Relaxed surfaces of MgH15B3O13 (P-1)

Miller indices refer to the conventional cell with roughly a = 6.4 Å, b = 8.3 Å, c = 10.6 Å, alpha = 105.6°, beta = 98.8°, gamma = 109.0°. A slab's termination, or an adsorbate's site, needn't be the most stable one. Unless it was free, the lattice is the bulk crystal's, which may come from another functional.

A (001) slab (12 B, 60 H, 4 Mg and 52 O atoms), relaxed in r2SCAN+rVV10:
128
Lattice="6.3757 0 0 -2.7168 7.7852 0 0 0 34.1981" pbc="T T F"
H 1.582 7.08 7.25
H -0.749 5.703 7.407
O 1.722 6.423 7.938
H 1.248 2.836 8.152
H 0.032 3.802 8.243
O 0.291 2.849 8.268
O -0.504 5.464 8.306
H 3.073 7.189 8.683
B 0.542 6.418 8.828
H -1.724 7.514 9.017
O -0.025 7.723 8.999
O -2.668 7.686 9.249
H 4.358 4.989 9.285
O 4.202 1.758 9.726
H 3.907 2.685 9.721
H 2.843 5.049 9.686
O 3.693 4.634 9.912
B 3.058 0.86 10.039
Mg -0.138 1.742 10.027
O 0.98 5.797 10.101
O 1.896 1.678 10.373
H 0.251 4.343 10.601
O -0.164 3.531 10.956
H 2.089 2.293 11.11
O 3.482 0.082 11.283
H 4.173 5.632 11.322
B 0.998 6.524 11.258
H -0.593 3.756 11.806
H 4.98 0.677 11.93
O 5.928 0.93 11.972
H 0.037 0.08 12.063
O -2.019 6.199 12.107
O 1.283 5.841 12.417
O 2.451 3.32 12.55
H 1.957 4.165 12.464
H 3.397 3.582 12.584
H 2.592 0.489 12.701
O 4.886 4.172 13.229
H 1.468 6.41 13.201
B -1.721 5.516 13.262
H -0.063 1.967 13.383
O 2.164 0.718 13.55
H -0.957 7.692 13.921
O 0.128 2.601 14.104
B -1.039 3.395 14.449
O -1.687 6.242 14.416
Mg 2.145 2.49 14.491
O 1.955 7.397 14.601
H 4.506 1.554 14.77
O 4.211 2.483 14.806
H 2.815 7.006 14.827
O 2.03 4.314 15.33
H 1.297 7.058 15.251
O -0.672 4.318 15.496
H 1.109 4.595 15.507
B -1.233 5.646 15.695
H 2.685 4.806 15.886
O 1.884 1.422 16.247
O -0.186 6.565 16.199
H 2.008 0.445 16.298
O 3.979 5.611 16.594
H 1.122 1.696 16.804
H -0.216 3.358 16.825
H 3.888 2.064 17.104
H 0.113 6.345 17.094
H 4.216 5.051 17.373
H 2.879 6.713 17.394
O 0.022 2.798 17.604
H 4.709 0.179 17.9
O 4.186 1.844 17.999
O 2.117 6.988 17.951
H 1.316 3.603 18.312
B 5.233 2.763 18.504
H 2.892 3.814 18.691
O 4.672 4.091 18.702
H 2.704 1.351 18.947
O 1.971 4.095 18.868
H 1.185 1.403 19.372
O -0.21 5.926 19.392
H -0.505 6.855 19.428
O 2.046 1.012 19.597
B -1.336 5.015 19.749
Mg 1.855 5.919 19.707
O -0.688 2.167 19.782
O 3.872 5.808 20.094
H 4.958 0.717 20.278
O 1.837 7.691 20.648
H 4.063 6.442 20.815
B -0.654 2.893 20.936
H 2.533 1.999 20.997
O -0.885 4.238 20.97
H 4.125 0.135 21.497
H 0.604 4.827 21.614
O 1.549 5.089 21.648
H 2.043 4.244 21.735
O 2.717 2.568 21.781
H 0.305 0.544 22.135
O -0.356 2.21 22.091
O -1.927 7.479 22.226
H -0.979 7.732 22.268
H 4.594 4.653 22.392
O 3.235 0.542 22.915
B 3.002 1.885 22.941
H -0.172 2.777 22.876
H 1.912 6.116 23.088
O 4.165 4.878 23.242
H 3.75 4.066 23.597
O 2.104 6.731 23.825
O 3.02 2.612 24.097
Mg -2.238 6.668 24.171
B 0.942 7.55 24.159
O 0.308 3.775 24.286
H 1.158 3.36 24.512
H 0.093 5.724 24.478
O -0.201 6.651 24.472
O 0.293 0.723 24.95
H -0.357 3.42 24.913
O 4.026 0.686 25.199
H 5.724 0.895 25.181
B 3.458 1.991 25.37
H 0.927 1.22 25.515
O 4.505 2.945 25.893
O 3.709 5.561 25.931
H 3.969 4.607 25.955
H 2.753 5.573 26.046
O 2.278 1.987 26.26
H 4.75 2.707 26.791
H 2.418 1.33 26.948

A (010) slab (12 B, 60 H, 4 Mg and 52 O atoms), relaxed in r2SCAN+rVV10:
128
Lattice="6.3757 0 0 1.6586 10.3102 0 0 0 28.5903" pbc="T T F"
H 1.603 4.918 7.297
O 4.227 6.314 7.596
H 3.432 6.926 7.62
O 2.044 7.797 7.667
H 6.241 0.758 7.826
O 3.701 2.571 7.917
H 4.994 6.827 7.885
H 4.431 1.98 8.193
O 1.909 4.76 8.195
H 1.447 7.263 8.223
H 2.882 2.186 8.308
H 2.272 8.543 8.251
Mg 3.972 4.528 8.441
H 6.156 3.125 8.464
O 5.976 4.077 8.474
O 5.379 9.271 8.595
H 6.014 10.007 8.599
O 5.866 1.029 8.672
H 4.523 9.633 8.881
B 7.111 4.8 9.122
O 6.648 6.18 9.312
O 1.699 1.68 9.476
O 2.67 9.715 9.616
B 0.54 0.797 9.736
H 1.508 2.569 9.861
H 5.858 8.47 9.968
O 1.173 4.178 10.348
O 3.799 4.534 10.397
H 3 1.24 10.465
O 3.031 7.577 10.503
B 6.378 6.652 10.566
H 2.867 4.369 10.665
B 2.693 8.882 10.708
H 4.581 0.982 10.824
O 6.081 7.968 10.794
O 6.303 1.076 11.01
H 4.461 4.092 10.993
O 3.649 0.894 11.12
H 3.195 7.078 11.325
H 5.976 2.669 11.54
B 6.907 4.468 11.632
O 6.405 5.849 11.679
O 5.757 3.576 11.86
O 2.43 9.343 11.971
B 0.316 0.429 12.261
H 5.371 8.605 12.316
H 4.547 5.848 12.616
O 1.534 4.374 12.709
H 1.923 3.489 12.792
H 3.035 5.464 12.816
H 3.921 8.914 12.795
O 3.694 6.18 12.94
H 7.101 6.862 12.858
H 1.548 8.206 12.915
O 1.437 1.109 12.968
O 5.527 0.402 13.132
Mg 3.498 0.782 13.125
H 4.591 3.196 13.072
O 4.861 9.001 13.059
O 3.783 2.808 13.476
O 7.494 7.521 13.467
H 1.125 1.437 13.834
H 7.393 10.308 14
H 0.974 4.897 14.226
H 3.627 3.214 14.365
H 5.243 8.114 14.591
H 3.476 6.675 14.756
O 3.482 0.59 15.124
O 7.194 5.304 15.114
H 6.386 4.915 15.518
Mg 7.479 7.329 15.465
O 5.45 7.709 15.458
O 7.775 9.42 15.531
O 0.907 1.931 15.65
O 3.164 7.002 15.622
H 3.876 1.249 15.733
H 4.712 10.215 15.675
H 1.567 2.647 15.774
H 2.678 4.622 15.798
H 2.339 9.507 15.795
O 3.067 3.738 15.881
H 6.43 2.263 15.975
B 4.285 7.682 16.329
H 7.265 9.817 16.275
O 3.83 9.078 16.619
O 5.219 4.535 16.73
O 4.572 2.262 16.911
B 4.07 3.644 16.959
H 5.001 5.442 17.051
H 1.406 1.034 17.265
O 7.328 7.218 17.47
H 6.516 4.019 17.597
O 4.674 7.035 17.581
O 4.895 0.144 17.796
H 6.396 7.129 17.766
H 1.734 3.743 17.926
B 3.567 9.54 17.883
B 4.599 1.459 18.024
O 1.57 0.534 18.088
H 1.601 6.871 18.126
O 0.802 3.578 18.194
O 3.428 3.934 18.242
H 6.777 9.952 18.622
H 3.094 5.542 18.729
B 4.061 7.314 18.854
O 3.59 8.707 18.974
O 2.902 6.432 19.114
O 4.329 1.931 19.279
B 3.866 3.311 19.469
H 1.737 8.789 19.709
O 5.111 7.082 19.918
H 6.621 8.414 19.991
O 7.256 9.151 19.996
Mg 0.629 3.583 20.149
O 5.001 4.034 20.116
H 4.821 4.986 20.127
H 1.719 5.925 20.282
H 3.988 9.878 20.339
H 3.154 0.848 20.367
O 2.692 3.351 20.395
H 6.546 6.132 20.397
H 5.983 1.285 20.706
O 0.9 5.54 20.674
H 4.736 7.354 20.764
O 2.557 0.315 20.923
H 1.169 1.186 20.97
O 0.374 1.798 20.994
H 2.998 3.193 21.293

A (100) slab (12 B, 60 H, 4 Mg and 52 O atoms), relaxed in r2SCAN+rVV10 with the first 58 atoms held:
128
Lattice="8.2456 0 0 -2.8342 10.0508 0 0 0 27.9137" pbc="T T F"
H 5.458 4.161 11.502
O 3.022 0.176 11.604
H 1.138 7.147 11.61
H 7.593 1.19 11.774
B 5.924 0.039 11.917
O 0.538 7.891 11.864
O 6.093 3.63 12.028
H 5.733 2.725 12.117
B 3.699 1.208 12.183
H -0.879 6.942 12.279
O 5.044 1.167 12.417
O 2.965 2.311 12.548
O 4.144 6.253 12.467
H 5.891 6.34 12.544
H 1.165 2.327 12.629
O -1.392 6.233 12.723
O 0.205 2.36 12.835
Mg -0.472 4.381 12.823
H 1.862 5.426 12.829
H 3.844 7.067 12.901
H -1.155 9.395 12.951
H 3.444 2.964 13.111
O 3.579 9.368 13.128
H 4.553 9.399 13.167
O 1.289 5.049 13.527
H 0.878 8.16 13.483
H 4.124 4.921 13.714
O -1.805 9.429 13.672
H 0.143 2.127 13.788
H 5.111 1.345 14.126
O 4.225 4.095 14.242
H -1.703 8.603 14.199
H 1.542 5.364 14.431
O 1.131 8.474 14.387
H 6.113 4.124 14.747
H 1.81 0.508 14.803
O -1.158 4.156 14.786
H 3.576 4.128 14.963
H -1.424 6.457 15.013
O 5.05 1.113 15.078
H 0.558 8.097 15.085
Mg 2.892 9.143 15.091
O 3.812 7.291 15.19
H 4.09 1.146 15.285
O 2.29 1.161 15.366
H 4.775 7.184 15.37
O -1.723 7.27 15.447
O 0.211 2.306 15.497
H 3.299 6.581 15.635
B 1.555 2.265 15.731
H 7.767 0.747 15.796
O 4.573 9.894 15.886
B -0.669 3.433 15.996
O 1.882 5.633 16.049
H 5.907 2.283 16.14
O 2.232 3.297 16.31
H 1.282 6.376 16.304
H 5.208 9.362 16.411
H 4.418 0.638 7.568
O 3.542 0.865 7.902
H 0.943 5.633 8.251
H 3.536 8.878 8.309
H 3.342 0.108 8.497
O 3.337 9.777 8.604
H 3.894 2.189 8.874
O 7.092 2.565 9.066
O 1.085 6.097 9.079
H 6.126 2.716 9.196
O -2.341 8.924 9.316
Mg 7.824 0.674 9.408
O 4.35 2.869 9.436
H 0.616 7.935 9.36
H 2.795 9.628 9.441
H -1.378 8.798 9.488
H -0.711 3.202 9.661
O 2.26 4.023 9.657
H 5.383 8.174 9.707
O 0.365 8.832 9.663
H 1.626 2.471 9.788
O 1.304 1.538 9.89
B 3.616 3.955 9.865
B 1.478 5.184 10.154
O 4.011 7.264 10.255
H -0.502 5.194 10.437
H 1.941 1.052 10.453
O 4.309 4.914 10.537
H 3.402 7.979 10.522
O 0.199 4.621 10.772
B 0.88 9.049 11.029
O 2.33 9.293 10.98
B 3.647 6.113 11.074
O 7.07 0.588 11.217
O 2.193 5.911 11.168
O 6.43 2.885 16.697
O 0.227 7.612 16.745
B -1.226 7.41 16.84
O 0.09 4.23 16.934
B 1.541 4.475 16.885
O 2.221 8.903 17.141
H -0.982 5.545 17.392
O -1.889 8.609 17.376
H 3.314 2.421 17.46
H 2.922 8.33 17.477
O -1.591 6.259 17.659
B 0.943 8.34 17.759
O 3.95 1.935 18.023
B -1.195 9.569 18.049
H 3.628 1.002 18.126
H 5.282 5.35 18.207
H 5.966 0.271 18.252
O 2.055 4.691 18.25
O 0.16 9.5 18.257
H 3.798 4.725 18.426
O 0.905 0.604 18.478
Mg 5.676 2.799 18.505
H -0.375 3.895 18.473
O 4.761 4.6 18.597
H 1.805 5.589 18.554
H 7.374 0.757 18.717
O 6.408 0.907 18.847
O 1.335 7.426 18.834
H 1.361 1.284 19.04
O -0.916 3.747 19.31
H 1.912 3.364 19.417
H -1.116 4.645 19.605
H 1.477 7.89 19.662
O 1.712 2.608 20.012
H 0.836 2.835 20.345

A (01-1) slab (12 B, 60 H, 4 Mg and 52 O atoms), relaxed in r2SCAN+rVV10:
128
Lattice="6.3757 0 0 -2.0003 10.5432 0 0 0 29.0642" pbc="T T F"
O 2.035 7.055 6.977
H 2.184 6.119 7.119
O 3.11 2.68 7.815
H 4.073 2.684 7.765
H 2.875 1.728 7.883
O 1.446 9.069 8.011
H 0.405 4.337 8.126
B 1.648 7.747 8.099
H 0.53 1.29 8.447
O -0.209 1.859 8.737
O 2.122 0.334 8.857
H 5.441 1.197 8.933
O 0.205 4.654 9.013
H 0.682 5.515 9.132
H 4.474 6.122 9.136
B 1.174 9.879 9.162
O 1.497 7.035 9.296
O 4.432 0.069 9.546
H 2.592 2.88 9.457
H 2.075 0.918 9.631
H 2.962 6.279 9.563
H -1.161 9.232 9.821
H 3.638 9.568 9.819
O 3.857 5.964 9.86
O 4.331 8.884 10.034
O 0.713 9.091 10.313
H 4.243 0.512 10.403
O 2.214 2.777 10.363
Mg 0.151 3.071 10.415
H 4.254 4.26 10.361
B 1.053 7.73 10.578
O 4.507 3.381 10.701
O -0.131 7.057 11.112
B 3.348 2.743 11.334
Mg 4.246 7.436 11.416
H 0.077 6.167 11.458
O 2.183 7.567 11.541
H 0.252 9.914 11.648
O 3.742 1.428 11.776
O 0.049 1.612 11.812
O 0.474 4.514 11.902
H 0.699 0.892 12.01
H 5.502 1.337 11.994
H 1.416 4.386 12.148
H 1.881 7.21 12.394
O 2.895 3.559 12.514
O -0.012 10.446 12.453
H 3.789 5.031 12.636
H -0.034 4.269 12.709
O 4.259 5.885 12.703
B 3.138 0.703 12.888
H 2.522 9.711 12.996
O 4.476 8.661 13.081
H -1.143 9.292 13.061
H 4.674 5.927 13.589
O 2.17 10.417 13.559
B 2.642 2.99 13.731
O 2.658 1.642 13.934
H 4.363 8.314 13.997
O 1.729 6.378 14.163
O -0.687 3.655 14.252
H 5.636 0.581 14.362
H 0.786 0.979 14.449
H -0.512 2.708 14.474
H 2.17 4.73 14.59
H 0.873 6.459 14.616
H 2.399 6.858 14.703
O 2.346 3.784 14.812
O -0.07 1.06 14.902
O -0.999 5.797 15.13
H 1.672 9.668 15.068
B 5.392 4.448 15.333
H 3.36 1.511 15.475
O 3.864 7.565 15.505
H 0.801 8.69 16.003
O 1.558 9.32 15.983
H 3.512 8.271 16.068
B 4.896 6.735 16.177
O 3.775 1.553 16.361
H 4.246 2.407 16.428
H 1.693 3.169 16.355
O 5.139 3.879 16.55
O -0.33 7.536 16.612
H 6.153 0.228 16.67
H 0.243 3.053 16.916
H 2.533 6.102 17.07
H 0.959 6.546 17.054
O 1.185 2.925 17.162
O 1.61 5.826 17.252
O 4.292 6.011 17.289
H -0.593 8.067 17.417
O 3.851 10.415 17.523
Mg 3.788 0.003 17.648
H 1.582 1.271 17.606
B 4.686 4.695 17.73
O 1.79 0.381 17.952
O 3.527 4.058 18.363
B -1.394 10.251 18.486
Mg 1.508 4.368 18.649
H 3.781 3.178 18.703
O -0.556 4.662 18.701
H 3.792 6.926 18.661
O -1.055 8.89 18.751
O 1.703 9.098 19.03
O 4.177 1.474 19.204
H 2.396 8.414 19.245
H 0.819 8.75 19.243
H -0.417 6.521 19.433
H 5.073 1.16 19.501
O 3.602 7.369 19.518
H 5.442 4.559 19.608
O 0.161 0.403 19.768
H 3.56 1.316 19.928
H 0.976 1.924 19.932
B -1.516 8.103 19.902
O 1.454 2.784 20.051
H 2.594 6.242 20.131
O -0.463 7.105 20.207
O 1.868 5.579 20.327
H 1.129 6.148 20.617
H 1.254 3.101 20.938
B 4.386 10.234 20.965
O 4.588 8.913 21.053
O 4.925 4.759 21.249
H 5.159 5.71 21.181
H 3.961 4.755 21.299
H 5.85 1.32 21.945
O 5.999 0.383 22.088
